Relaxed crystal structures

Hf2RhAl3 (R-3m), relaxed in r2SCAN+rVV10:
{"group": "R-3m", "cell": {"a": 5.234, "c": 12.54}, "sites": [["Hf", "6c", 0, 0, 0.3723], ["Rh", "3a", 0, 0, 0], ["Al", "9d", 0.5, 0, 0.5]]}

Hf2Bi (I4/mmm), relaxed in r2SCAN+rVV10:
{"group": "I4/mmm", "cell": {"a": 4.214, "c": 15.492}, "sites": [["Hf", "4c", 0, 0.5, 0], ["Hf", "4e", 0, 0, 0.3342], ["Bi", "4e", 0, 0, 0.1439]]}

Hf2Bi (C2/m), relaxed in r2SCAN+rVV10:
{"group": "C2/m", "cell": {"a": 14.589, "b": 3.943, "c": 9.802, "beta": 94.9}, "sites": [["Hf", "4i", 0.0765, 0, 0.1194], ["Hf", "4i", 0.7457, 0, 0.1136], ["Hf", "4i", 0.413, 0, 0.1082], ["Hf", "4i", 0.5946, 0, 0.4158], ["Bi", "4i", 0.2383, 0, 0.3473], ["Bi", "4i", 0.9387, 0, 0.3464]]}

HfVGe (I4/mmm), relaxed in r2SCAN+rVV10:
{"group": "I4/mmm", "cell": {"a": 3.695, "c": 14.316}, "sites": [["V", "4c", 0, 0.5, 0], ["Hf", "4e", 0, 0, 0.3232], ["Ge", "4e", 0, 0, 0.1279]]}

Hf2Bi (P4/nmm), relaxed in r2SCAN+rVV10:
{"group": "P4/nmm", "origin": 2, "cell": {"a": 3.863, "c": 9.618}, "sites": [["Hf", "2c", 0.25, 0.25, 0.0691], ["Hf", "2c", 0.25, 0.25, 0.752], ["Bi", "2c", 0.25, 0.25, 0.3877]]}

Hf3VGeBi (P4/nmm), relaxed in r2SCAN+rVV10:
{"group": "P4/nmm", "origin": 2, "cell": {"a": 3.678, "c": 18.444}, "sites": [["V", "2a", 0.75, 0.25, 0], ["Ge", "2c", 0.25, 0.25, 0.097], ["Hf", "2c", 0.25, 0.25, 0.8557], ["Hf", "2c", 0.25, 0.25, 0.2474], ["Hf", "2c", 0.25, 0.25, 0.6628], ["Bi", "2c", 0.25, 0.25, 0.4192]]}

HfZrBi (P4/nmm), relaxed in r2SCAN+rVV10:
{"group": "P4/nmm", "origin": 2, "cell": {"a": 3.914, "c": 9.547}, "sites": [["Hf", "2c", 0.25, 0.25, 0.068], ["Zr", "2c", 0.25, 0.25, 0.744], ["Bi", "2c", 0.25, 0.25, 0.3884]]}

HfZrBi (P4/nmm), relaxed in r2SCAN+rVV10:
{"group": "P4/nmm", "origin": 2, "cell": {"a": 3.945, "c": 9.337}, "sites": [["Zr", "2c", 0.25, 0.25, 0.072], ["Hf", "2c", 0.25, 0.25, 0.7419], ["Bi", "2c", 0.25, 0.25, 0.3952]]}

Li2Hf4Tc3 (I4/mmm), relaxed in r2SCAN+rVV10:
{"group": "I4/mmm", "cell": {"a": 3.256, "c": 31.317}, "sites": [["Tc", "2a", 0, 0, 0], ["Hf", "4e", 0, 0, 0.4488], ["Tc", "4e", 0, 0, 0.106], ["Hf", "4e", 0, 0, 0.3486], ["Li", "4e", 0, 0, 0.2228]]}

Na2Mg2Hf6Tc5 (I4/mmm), relaxed in r2SCAN+rVV10:
{"group": "I4/mmm", "cell": {"a": 3.258, "c": 57.469}, "sites": [["Tc", "2a", 0, 0, 0], ["Hf", "4e", 0, 0, 0.4719], ["Tc", "4e", 0, 0, 0.0564], ["Hf", "4e", 0, 0, 0.4161], ["Tc", "4e", 0, 0, 0.1138], ["Hf", "4e", 0, 0, 0.3613], ["Mg", "4e", 0, 0, 0.1784], ["Na", "4e", 0, 0, 0.2762]]}
